Relaxed structures: amorphous SiO2/HfO2 with an oxide layer of 75% Ce and 25% Nd

Each slab has the added oxide between SiO2 below and HfO2 above. Learned potentials melted, quenched and relaxed it. DFT then relaxed only its middle, for up to 12 steps.

A slab (Ce6Hf24Nd2O111Si24), relaxed in r2SCAN:
167
Lattice="10.5 0 0 0 10.5 0 0 0 29" pbc="T T F"
O 6.88 1.986 5.094
O 9.453 3.037 5.084
O 0.9 5.006 5.188
O 8.8 5.603 5.309
O 7.811 8.13 5.329
O 8.746 0.333 5.467
O 3.539 5.602 5.485
O 6.226 5.941 5.588
O 4.389 0.881 5.747
Si 8.409 1.913 5.67
Si 9.922 4.499 5.704
O 1.839 7.519 5.698
O 4.967 3.49 5.793
Si 7.684 6.596 5.931
Si 5.539 1.998 6.017
Si 2.026 5.938 5.951
O 10.185 8.838 6.017
O 2.057 10.131 5.999
Si 4.941 5.082 6.104
Si 8.664 9.329 6.077
Si 1.22 8.806 6.441
Si 3.386 0.126 6.788
O 8.416 2.32 7.241
O 10.035 4.465 7.333
O 7.998 6.759 7.545
O 3.985 9.291 7.474
O 5.978 1.661 7.563
O 1.813 5.718 7.552
O 8.048 9.364 7.598
O 4.933 5.23 7.707
O 3.024 1.074 8.031
O 1.68 3.224 8.13
O 1.264 8.725 8.062
Si 0.859 4.606 8.247
O 5.887 7.891 8.256
Si 7.259 2.281 8.357
Si 7.469 8.053 8.397
Si 4.512 8.521 8.775
Si 2.828 2.386 8.9
O 6.724 3.757 8.912
Si 5.24 4.429 9.063
O 4.167 3.231 9.161
O 3.549 7.301 9.252
Si 0.939 8.954 9.645
O 7.706 1.494 9.703
O 0.421 4.842 9.773
O 7.89 7.975 9.932
O 4.814 9.528 9.998
O 0.559 7.447 10.208
O 10.22 9.779 10.267
O 2.432 1.851 10.366
O 4.931 5.403 10.381
O 2.278 9.386 10.442
Si 3.753 6.519 10.667
Si 0.795 5.991 10.85
O 2.381 5.785 11.157
Si 3.717 9.29 11.165
Si 7.679 1.701 11.309
O 4.011 7.764 11.728
Nd 9.159 8.293 11.653
Si 2.945 1.469 11.829
O 7.091 3.134 11.777
O 10.058 5.982 11.914
O 6.829 0.523 12.045
O 9.205 1.788 11.995
O 3.783 0.103 12.091
O 3.713 2.658 12.624
O 1.582 1.429 12.692
Ce 9.136 4.098 12.784
O 7.065 5.266 13.134
O 0.65 9.29 13.102
Hf 10.325 0.606 13.307
O 0.649 4.02 13.378
Ce 5.611 3.554 13.642
O 8.508 10.048 13.627
Si 7.037 0.333 13.691
O 1.484 6.926 13.878
Hf 2.141 2.851 14.24
Si 1.545 8.506 14.242
O 7.127 1.874 14.306
O 5.803 10.141 14.43
O 2.996 9.135 14.515
O 3.766 4.103 14.719
O 8.833 7.314 14.772
O 0.369 1.518 14.893
O 9.047 4.686 14.886
Hf 7.349 5.948 14.952
O 5.491 6.942 15.106
O 3.157 1.457 15.397
Ce 0.407 5.87 15.378
O 6.498 4.171 15.578
O 0.629 8.599 15.617
Hf 4.165 10.253 15.725
O 1.461 3.841 15.969
O 8.352 0.254 16.215
Ce 8.835 8.784 16.442
Si 5.601 7.38 16.636
O 2.089 6.507 16.672
Ce 7.474 2.108 16.798
Ce 3.297 4.543 16.958
O 7.142 6.808 16.951
O 5.343 8.9 17.041
Nd 1.226 1.328 17.126
O 5.73 0.813 17.238
O 2.717 9.832 17.165
O 9.704 2.368 17.585
O 10.09 7.041 17.557
Hf 1.483 8.319 17.602
O 4.804 6.412 17.713
O 5.219 3.612 17.866
O 0.003 9.821 17.882
O 2.788 2.538 18.281
O 7.824 3.777 18.389
Hf 6.531 5.221 18.423
O 7.825 9.195 18.583
Hf 6.038 10.157 18.898
O 3.088 4.96 19.096
O 7.895 1.152 19.269
O 2.348 7.763 19.266
Hf 9.283 2.87 19.469
Hf 4.212 3.019 19.513
O 7.735 6.325 19.466
Hf 9.602 6.517 19.516
Hf 3.924 6.777 19.646
Hf 9.362 10.144 19.555
O 10.296 4.677 19.915
O 5.257 8.406 19.88
O 0.022 1.302 19.986
O 5.211 1.282 19.96
O 5.402 4.907 20.068
O 10.275 8.338 20.064
O 4.034 3.064 21.678
O 9.283 3.06 21.67
O 4.034 6.565 21.677
O 9.281 6.563 21.67
O 4.035 10.067 21.678
O 9.284 10.064 21.674
O 1.314 3.066 21.866
O 6.562 3.067 21.872
O 1.313 6.564 21.87
O 6.563 6.568 21.877
O 1.314 10.063 21.869
O 6.564 10.069 21.872
Hf 0.199 1.314 22.151
Hf 5.448 1.317 22.161
Hf 0.201 4.813 22.152
Hf 5.451 4.817 22.162
Hf 0.201 8.314 22.154
Hf 5.452 8.318 22.16
Hf 2.784 3.064 23.261
Hf 8.038 3.064 23.259
Hf 2.787 6.563 23.262
Hf 8.041 6.564 23.262
Hf 2.786 10.064 23.261
Hf 8.038 10.066 23.261
O 4.084 1.314 23.638
O 9.336 1.315 23.63
O 4.085 4.816 23.637
O 9.336 4.812 23.627
O 4.085 8.314 23.634
O 9.337 8.309 23.63
O 1.641 1.317 23.677
O 6.893 1.318 23.686
O 1.642 4.814 23.683
O 6.895 4.815 23.688
O 1.642 8.315 23.684
O 6.895 8.32 23.688

A slab (Ce6Hf24Nd2O111Si24), relaxed in r2SCAN:
167
Lattice="10.5 0 0 0 10.5 0 0 0 30" pbc="T T F"
O 8.882 0.385 5.22
O 0.942 1.291 5.313
O 3.593 0.827 5.447
O 0.524 9.231 5.442
O 6.196 0.616 5.532
O 0.556 6.672 5.674
Si 10.387 0.167 5.8
O 7.774 2.646 6.013
O 2.601 3.229 5.955
Si 7.65 1.052 6.065
Si 2.325 1.642 6.056
O 9.667 4.363 6.171
O 2.803 8.039 6.179
Si 1.197 8.036 6.295
Si 4.857 0.524 6.43
O 7.023 5.058 6.436
O 5.389 7.23 6.362
Si 0.125 5.529 6.74
Si 8.195 3.984 6.792
O 4.294 5.002 6.766
Si 5.708 5.776 7.023
Si 4.173 8.086 7.039
O 4.696 9.592 7.132
Si 2.924 4.26 7.17
O 10.269 0.291 7.41
O 1.544 5.079 7.4
O 7.701 0.554 7.617
O 2.305 1.253 7.659
O 4.858 1.587 7.688
O 9.619 6.216 7.834
O 0.794 8.129 7.892
O 8.791 8.791 8.314
Si 8.999 10.402 8.32
O 8.339 3.732 8.388
O 3.883 7.493 8.533
Si 3.509 1.893 8.566
O 3.242 3.494 8.575
O 5.988 5.991 8.611
Si 9.894 7.629 8.571
O 9.296 0.363 9.82
Si 8.67 4.029 9.95
O 3.526 1.274 10.026
O 1.886 6.165 9.98
O 10.013 7.358 10.137
Si 6.022 5.548 10.167
O 10.078 4.758 10.257
O 7.419 4.869 10.537
O 4.693 4.679 10.587
Si 0.409 6.088 10.633
Ce 3.348 7.552 10.58
O 8.751 2.692 10.806
O 6.945 0.804 10.893
O 2.406 9.447 10.903
Si 8.544 1.124 11.021
O 5.972 6.895 11.142
Si 3.405 0.184 11.215
O 4.829 9.801 11.216
Si 6.224 10.302 11.914
Si 3.818 4.53 12.003
O 2.285 3.933 12.215
O 0.664 6.393 12.183
O 7.161 8.978 12.188
O 3.642 6.098 12.404
O 9.017 0.652 12.476
O 3.256 0.989 12.575
Si 6.531 7.526 12.569
O 4.737 3.742 13.101
O 5.864 0.535 13.329
O 7.483 6.531 13.447
O 0.247 2.706 13.595
O 5.32 7.942 13.575
Si 1.518 3.669 13.675
Si 0.787 6.731 13.743
Hf 4.241 1.952 14.059
O 10.036 7.664 14.146
O 2.131 7.495 14.246
O 0.975 5.149 14.361
Ce 9.37 1.31 14.457
O 2.62 2.988 14.658
Nd 4.197 6.153 14.703
Si 7.549 6.231 15.093
O 3.608 0.201 15.214
Ce 5.703 9.614 15.157
O 0.047 10.127 15.35
O 8.502 2.887 15.457
O 6.458 5.139 15.494
O 5.453 1.896 15.749
O 7.12 7.682 15.842
Hf 9.285 8.493 15.816
Ce 2.081 9.243 15.791
O 7.84 10.136 15.815
O 8.985 6.172 15.892
O 4.065 8.126 16.079
O 2.947 5.244 16.317
O 0.572 7.926 16.666
Nd 0.746 5.695 16.871
Ce 7.265 3.094 17.131
O 5.421 9.95 17.259
Ce 4.259 1.509 17.703
O 5.28 3.595 17.756
O 8.685 1.281 17.931
O 5.349 6.387 17.901
O 8.699 8.41 17.892
Hf 3.887 4.952 18.04
O 2.826 9.893 18.004
Hf 7.326 6.811 18.147
O 2.676 3.218 18.172
O 8.204 4.927 18.157
Hf 4.408 8.274 18.176
Hf 7.317 10.242 18.177
O 2.669 6.732 18.346
O 6.218 1.387 18.544
O 6.317 8.451 18.897
O 0.04 3.222 19.015
O 0.012 6.532 19.088
O 0.129 10.118 19.154
Hf 9.628 1.434 19.743
Hf 9.461 4.782 19.834
Hf 9.719 8.42 19.788
O 3.606 1.313 19.893
O 3.666 8.458 20.049
Hf 2.096 10.13 19.966
Hf 1.998 3.14 20.072
O 3.552 4.909 20.06
O 8.085 6.688 20.069
O 8.174 10.133 20.067
O 8.254 3.097 20.241
Hf 1.972 6.587 20.211
O 1.099 1.402 20.511
O 1.011 4.846 20.648
O 1.113 8.368 20.593
O 5.576 3.143 21.326
O 5.577 6.631 21.343
O 5.594 10.152 21.342
O 9.053 1.296 21.788
Hf 4.605 1.387 21.848
O 8.988 4.973 21.81
O 9.052 8.382 21.76
O 3.104 3.104 21.885
Hf 4.635 4.882 21.895
O 3.125 6.66 21.929
Hf 4.646 8.405 21.901
O 3.089 10.16 21.881
Hf 7.524 3.141 22.164
Hf 7.523 6.644 22.163
Hf 7.524 10.142 22.167
O 6.634 1.392 22.789
O 0.609 3.132 22.82
O 6.635 4.892 22.782
O 0.608 6.637 22.823
O 6.633 8.392 22.79
O 0.608 10.136 22.831
Hf 10.046 1.39 23.536
Hf 10.047 4.89 23.523
Hf 10.046 8.39 23.532
O 3.686 1.388 23.709
O 3.688 4.892 23.708
O 3.69 8.39 23.72
Hf 2.359 3.137 23.756
Hf 2.36 6.638 23.758
Hf 2.361 10.136 23.762
O 8.831 3.14 23.883
O 8.829 6.634 23.879
O 8.829 10.136 23.889
O 1.32 1.39 24.605
O 1.321 4.885 24.596
O 1.319 8.384 24.604

A slab (Ce6Hf24Nd2O111Si24), relaxed in r2SCAN:
167
Lattice="10.5 0 0 0 10.5 0 0 0 30" pbc="T T F"
O 8.595 2.858 5.474
O 10.207 0.818 5.739
O 0.786 3.398 5.651
O 5.875 2.416 5.796
O 2.65 5.409 5.813
O 3.262 2.797 5.949
O 3.583 8.041 6.023
O 1.741 9.798 6.015
Si 10.053 2.413 6.077
O 4.184 0.282 6.235
Si 7.246 3.088 6.376
Si 2.167 3.931 6.354
O 9.866 8.601 6.433
Si 4.482 1.883 6.48
Si 0.245 10.005 6.549
O 5.073 6.066 6.587
Si 3.532 6.531 6.627
O 7.477 7.368 6.624
Si 3.209 9.513 6.61
O 7.181 4.684 6.658
Si 6.567 6.095 7.161
Si 8.673 8.107 7.457
O 10.048 2.59 7.687
O 7.49 2.323 7.785
O 2.063 4.099 7.988
O 4.572 2.184 8.069
O 2.935 6.519 8.147
O 0.291 10.341 8.139
O 3.147 9.309 8.213
O 8.343 9.506 8.252
Si 8.811 2.454 8.707
O 8.938 7.068 8.726
O 6.499 6.269 8.782
Si 2.335 5.307 9.059
Si 9.527 10.202 9.149
O 5.278 10.482 9.409
O 9.03 1.156 9.629
Si 4.651 1.538 9.56
Si 3.763 9.856 9.597
O 8.722 3.736 9.674
Si 7.65 6.864 9.712
O 1.047 5.836 9.9
O 3.167 0.846 9.996
O 3.361 4.701 10.12
O 7.03 8.228 10.302
O 9.949 9.384 10.471
O 5.282 2.441 10.729
O 3.671 8.689 10.742
O 7.997 5.919 10.941
Si 8.622 4.436 11.124
O 7.292 0.132 11.5
Si 0.692 5.827 11.476
Si 7.133 9.063 11.661
O 10.091 4.675 11.757
O 0.175 7.307 11.88
Si 9.943 8.727 11.934
O 7.665 3.651 12.125
Nd 4.072 4.213 12.097
Si 4.246 8.074 12.118
O 4.364 6.504 12.364
O 1.902 5.534 12.518
O 8.423 8.51 12.484
O 5.719 8.765 12.465
Ce 6.704 1.825 12.617
O 0.171 9.7 13.018
O 4.812 2.228 13.423
O 3.421 8.568 13.47
O 6.566 0.1 14.345
Ce 2.524 6.614 14.352
O 5.683 4.56 14.501
O 8.215 2.219 14.552
O 2.879 4.162 14.572
O 6.961 7.122 14.625
Si 0.38 9.361 14.587
O 0.777 7.796 14.735
Ce 5.336 9.044 14.86
O 0.197 3.857 15.05
Si 5.929 5.964 15.194
O 1.382 10.465 15.237
O 4.549 6.852 15.388
O 9.476 9.432 15.438
Nd 4.516 2.652 15.568
O 3.97 0.184 15.718
Si 1.666 4.009 15.657
Ce 8.055 0.626 15.972
Ce 8.781 3.766 16.026
Ce 8.516 7.478 16.265
Si 2.561 10.216 16.346
O 1.763 5.497 16.395
O 6.572 2.219 16.642
O 6.699 5.687 16.626
O 9.556 5.783 16.637
O 6.803 9.137 16.59
O 2.103 2.832 16.695
O 9.62 2.004 16.9
O 2.384 8.694 16.863
O 2.297 0.447 17.808
Hf 0.867 5.801 18.221
O 10.234 7.688 18.204
O 7.692 0.433 18.342
Hf 0.893 2.08 18.291
O 10.416 3.948 18.323
O 5.166 0.441 18.43
O 5.107 3.887 18.379
O 7.69 3.955 18.355
O 7.653 7.429 18.372
O 5.148 7.486 18.441
O 10.458 0.247 18.52
Hf 1.236 9.093 18.64
Hf 6.475 2.205 18.683
Hf 6.373 5.667 18.675
Hf 6.43 9.215 18.687
O 2.317 4.76 19.125
O 2.091 7.224 19.064
O 2.59 2.148 19.651
Hf 9.036 0.431 19.937
Hf 3.793 0.541 19.86
Hf 3.769 3.853 19.898
Hf 9.053 3.958 19.893
Hf 9.025 7.455 19.936
Hf 3.836 7.568 19.929
O 2.67 9.392 20.022
O 7.891 2.192 20.159
O 7.768 5.693 20.167
O 10.326 5.758 20.239
O 7.855 9.2 20.155
O 10.4 2.2 20.266
O 4.901 5.705 20.317
O 5.126 2.167 20.383
O 10.407 9.09 20.41
O 5.142 9.206 20.375
O 3.968 0.445 22.028
O 9.219 0.451 22.022
O 3.964 3.949 22.026
O 9.213 3.951 22.023
O 3.967 7.449 22.029
O 9.216 7.443 22.026
O 1.244 0.444 22.224
O 6.496 0.445 22.215
O 1.242 3.946 22.228
O 6.492 3.945 22.216
O 1.244 7.439 22.227
O 6.494 7.446 22.217
Hf 0.129 2.195 22.51
Hf 5.378 2.195 22.507
Hf 0.128 5.692 22.515
Hf 5.377 5.695 22.506
Hf 0.131 9.193 22.509
Hf 5.377 9.196 22.51
Hf 2.715 0.443 23.613
Hf 7.965 0.445 23.605
Hf 2.716 3.943 23.614
Hf 7.962 3.944 23.607
Hf 2.715 7.442 23.616
Hf 7.963 7.444 23.608
O 1.567 2.193 24.04
O 4.008 2.194 23.979
O 6.815 2.195 24.033
O 9.256 2.197 23.978
O 1.568 5.692 24.046
O 4.011 5.695 23.982
O 6.816 5.695 24.031
O 9.257 5.694 23.987
O 1.566 9.191 24.038
O 4.009 9.197 23.985
O 6.816 9.196 24.034
O 9.257 9.198 23.976

A slab (Ce6Hf24Nd2O111Si24), relaxed in r2SCAN:
167
Lattice="10.5 0 0 0 10.5 0 0 0 29" pbc="T T F"
O 2.804 2.815 5.117
O 8.186 3.61 5.098
O 4.209 0.537 5.328
O 5.684 2.677 5.264
O 0.268 4.088 5.438
O 9.304 6.249 5.354
O 7.726 0.898 5.482
O 0.856 7.983 5.539
Si 4.201 2.12 5.69
Si 7.235 2.443 5.773
Si 9.264 4.665 5.771
O 3.549 8.567 5.848
O 8.827 8.846 5.781
O 6.186 9.282 5.76
Si 1.425 3.113 6.008
Si 9.853 7.605 6.091
Si 4.667 9.713 6.148
Si 7.643 9.903 6.174
O 0.707 1.694 6.402
Si 2.077 8.446 6.523
O 1.689 9.894 7.128
O 4.124 2.274 7.296
O 8.797 4.752 7.326
O 7.365 2.613 7.395
O 1.978 3.761 7.394
Si 0.971 0.713 7.685
O 10.065 7.369 7.717
O 4.688 10.034 7.737
O 2.145 7.383 7.756
O 7.71 10.076 7.784
Si 2.926 2.761 8.263
Si 7.881 3.848 8.312
O 10.11 0.345 8.448
O 1.993 1.491 8.693
Si 0.854 7.152 8.72
Si 8.634 0.03 9.008
O 9.166 3.267 9.216
O 1.026 5.613 9.162
Si 4.765 9.991 9.344
O 6.875 4.51 9.356
O 3.087 3.7 9.573
O 7.782 1.231 9.708
O 5.16 1.013 9.788
O 5.976 8.962 9.752
O 0.712 8.098 10.036
O 8.541 9.319 10.103
Si 1.881 4.673 10.17
O 3.517 9.613 10.31
Si 6.477 1.324 10.654
Si 9.763 3.159 10.718
O 0.726 3.798 10.887
Si 7.126 9.147 10.865
Si 7.046 4.202 10.959
O 2.614 5.59 11.245
O 9.962 1.671 11.296
O 6.321 2.793 11.284
O 8.568 4.014 11.531
O 6.348 5.471 11.645
O 6.712 0.043 11.681
Si 0.596 8.302 11.672
O 4.49 7.67 11.798
Si 3.606 9.021 11.855
O 7.216 8.056 12.034
O 10.407 9.715 12.081
O 2.126 8.434 12.283
O 10.409 7.025 12.371
Si 10.275 0.757 12.647
Si 6.781 6.638 12.681
Ce 3.571 6.102 12.991
O 4.116 9.965 13.065
O 1.133 1.182 13.441
O 8.906 0.933 13.517
O 3.976 3.956 13.463
O 8.029 6.171 13.585
O 5.654 6.681 13.832
O 5.986 1.885 13.906
O 10.182 3.888 13.93
Hf 10.028 5.973 14.057
Nd 6.365 10.104 14.239
O 1.801 5.697 14.31
Si 4.986 3.076 14.423
Ce 8.155 2.873 14.515
Ce 1.607 3.29 14.843
O 6.201 4.121 14.872
Nd 2.663 10.449 15.058
O 10.473 7.391 15.32
O 3.845 2.384 15.41
Hf 6.832 6.148 15.54
O 2.925 8.179 15.548
O 8.655 5.175 15.808
O 6.602 8.15 15.782
O 4.857 10.351 15.823
O 8.137 1.567 15.991
O 0.978 1.782 16.072
Hf 1.671 6.722 16.145
O 0.779 4.749 16.424
O 5.175 5.911 16.547
Ce 4.726 8.411 17.154
Ce 9.796 1.326 17.581
O 3.047 10.387 17.645
Hf 9.707 5.144 17.749
O 0.504 9.911 17.732
O 5.882 3.396 17.769
O 2.982 6.522 17.781
Ce 4.589 1.507 17.859
O 8.824 3.35 17.943
O 8.385 6.795 17.892
O 0.476 6.976 17.852
O 8.436 10.093 17.941
O 3.253 3.441 17.972
Hf 4.594 5.042 18.289
Hf 9.677 8.5 18.381
O 5.652 9.924 18.392
O 5.474 7.128 18.773
O 0.811 1.647 19.152
O 0.727 4.833 19.203
Hf 1.914 10.219 19.335
Hf 7.261 3.266 19.361
Hf 1.97 3.278 19.492
Hf 1.863 6.805 19.478
Hf 7.206 10.427 19.512
O 6.049 1.617 19.557
Hf 7.192 6.606 19.556
O 6.027 4.896 19.738
O 3.077 8.504 19.819
O 3.228 1.439 19.883
O 8.525 1.502 19.87
O 8.543 5.039 19.871
O 0.521 8.516 19.855
O 8.213 8.489 19.935
O 3.222 5.107 19.968
O 2.055 3.255 21.577
O 7.306 3.263 21.58
O 2.061 6.761 21.576
O 7.309 6.76 21.581
O 2.059 10.266 21.58
O 7.31 10.26 21.581
O 4.584 3.258 21.774
O 9.834 3.261 21.776
O 4.587 6.761 21.777
O 9.836 6.759 21.77
O 4.588 10.261 21.771
O 9.836 10.26 21.778
Hf 3.469 1.509 22.064
Hf 8.722 1.509 22.064
Hf 3.473 5.009 22.06
Hf 8.72 5.01 22.064
Hf 3.474 8.511 22.062
Hf 8.722 8.509 22.065
Hf 0.807 3.258 23.163
Hf 6.055 3.259 23.164
Hf 0.808 6.758 23.159
Hf 6.059 6.759 23.167
Hf 0.808 10.259 23.166
Hf 6.057 10.259 23.164
O 2.101 1.511 23.54
O 7.349 1.512 23.535
O 2.102 5.009 23.53
O 7.351 5.011 23.539
O 2.102 8.511 23.532
O 7.352 8.509 23.537
O 4.908 1.509 23.59
O 10.159 1.51 23.592
O 4.91 5.009 23.589
O 10.161 5.012 23.589
O 4.911 8.513 23.592
O 10.161 8.507 23.59

A slab (Ce6Hf24Nd2O111Si24), relaxed in r2SCAN:
167
Lattice="10.5 0 0 0 10.5 0 0 0 30" pbc="T T F"
O 7.322 1.73 5.472
O 6.641 9.567 5.551
O 9.236 10.458 5.58
O 7.495 7.1 5.738
O 0.609 8.67 5.697
O 7.77 4.581 5.79
O 1.306 0.767 5.94
Si 7.697 0.242 6.024
O 10.034 6.24 6.003
O 4.83 7.526 6.139
O 2.22 6.694 6.197
Si 0.179 10.134 6.235
Si 6.352 8.117 6.284
O 3.028 2.708 6.41
Si 7.357 3.101 6.378
Si 8.454 5.959 6.38
O 4.219 4.967 6.5
Si 0.727 7.261 6.497
Si 3.73 6.478 6.764
O 5.844 3.1 6.995
Si 1.938 1.7 7.112
Si 4.263 3.494 7.167
O 8.655 2.882 7.307
O 7.672 0.173 7.658
O 0.671 2.4 7.913
O 6.643 8.289 7.866
O 0.143 10.117 7.865
O 8.443 6.073 8.013
O 0.541 7.594 8.098
O 2.887 0.908 8.199
O 3.634 6.554 8.361
Si 9.725 2.888 8.494
Si 7.491 9.409 8.667
O 3.903 3.24 8.759
Si 0.024 8.908 8.946
O 10.012 4.357 9.129
O 8.922 8.821 9.19
Si 3.605 1.765 9.364
Si 8.919 5.523 9.466
O 5.011 1.027 9.556
O 9.322 1.95 9.772
Si 3.443 6.389 9.945
O 6.821 9.862 10.066
O 1.977 5.704 10.221
O 7.688 5.061 10.345
O 0.863 9.198 10.294
O 9.884 6.504 10.38
O 3.286 7.954 10.48
Si 6.041 0.624 10.691
O 2.82 1.783 10.763
O 4.595 5.68 10.754
O 6.975 1.955 10.984
Si 8.595 1.908 11.206
Si 0.716 6.008 11.171
Si 2.026 8.51 11.256
O 8.81 0.464 11.933
Nd 6.243 5.002 12.008
O 1.145 7.358 12.045
O 5.381 0.289 12.127
O 0.449 4.78 12.172
O 8.886 3.114 12.255
O 2.311 9.606 12.377
Ce 3.265 1.141 12.715
O 4.466 3.096 12.944
Ce 10.412 9.873 12.97
O 1.007 1.249 13.055
Si 9.775 4.189 13.128
O 6.291 7.135 13.311
O 8.783 5.445 13.486
Nd 7.047 0.317 13.963
O 8.447 8.816 14.299
Si 5.073 3.239 14.441
O 10.473 3.459 14.39
O 6.321 4.252 14.415
O 9.281 0.817 14.518
O 3.789 7.325 14.524
Si 5.371 7.817 14.481
O 5.298 9.424 14.69
Hf 7.991 6.765 14.771
O 2.765 0.952 14.981
Hf 0.588 1.657 15.036
O 5.415 1.723 14.986
O 0.612 9.778 14.978
O 4.038 3.933 15.497
O 6.187 7.182 15.752
O 1.555 6.843 15.906
Si 3.076 7.416 15.962
O 9.558 7.487 16.059
Hf 9.375 9.682 16.059
O 7.954 5.458 16.309
O 7.613 0.194 16.45
Ce 4.089 0.351 16.462
O 1.625 2.603 16.577
Ce 2.436 4.486 16.799
Si 0.186 6.64 16.813
O 3.272 8.748 16.834
O 10.144 1.119 16.939
Ce 6.134 4.945 16.944
O 10.495 5.038 16.859
O 3.782 6.389 17.026
O 6.903 2.98 17.439
Hf 8.219 1.633 17.744
O 9.732 9.229 17.981
O 2.629 0.633 18.067
O 4.244 3.896 18.171
O 0.447 6.816 18.428
Hf 1.05 1.965 18.495
O 5.052 9.687 18.529
O 5.835 6.682 18.575
Hf 4.165 7.793 18.693
O 9.628 2.839 18.753
O 1.578 3.975 18.781
Hf 9.913 4.783 18.897
O 7.891 0.546 19.425
O 8.145 5.444 19.413
O 3.12 6.073 19.636
O 2.59 8.569 19.777
Hf 9.473 9.65 19.78
Hf 3.624 4.098 19.947
O 0.424 0.626 19.959
O 2.646 2.216 20.089
Hf 6.273 9.998 20.126
O 7.777 8.467 20.189
Hf 6.813 6.584 20.279
Hf 1.377 6.895 20.285
Ce 2.89 0.17 20.351
O 5.061 0.984 20.715
O 5.307 4.953 20.736
O 0.226 5.221 20.668
O 5.229 8.251 20.679
O 0.072 8.342 20.805
O 1.403 3.137 22.384
O 6.652 3.142 22.377
O 1.405 6.642 22.383
O 6.653 6.638 22.375
O 1.405 10.139 22.387
O 6.654 10.139 22.377
O 4.122 3.139 22.569
O 9.377 3.141 22.577
O 4.127 6.64 22.577
O 9.375 6.643 22.572
O 4.126 10.142 22.57
O 9.379 10.139 22.577
Hf 5.242 1.391 22.856
Hf 10.494 1.391 22.869
Hf 5.24 4.889 22.859
Hf 10.49 4.893 22.862
Hf 5.243 8.392 22.857
Hf 10.495 8.39 22.868
Hf 2.656 3.138 23.967
Hf 7.903 3.139 23.963
Hf 2.656 6.639 23.967
Hf 7.903 6.639 23.962
Hf 2.661 10.139 23.968
Hf 7.906 10.138 23.963
O 1.362 1.391 24.345
O 6.61 1.392 24.33
O 1.358 4.894 24.335
O 6.606 4.89 24.334
O 1.364 8.389 24.342
O 6.611 8.391 24.331
O 3.806 1.39 24.386
O 9.051 1.39 24.39
O 3.801 4.886 24.387
O 9.049 4.892 24.386
O 3.807 8.393 24.386
O 9.052 8.388 24.39
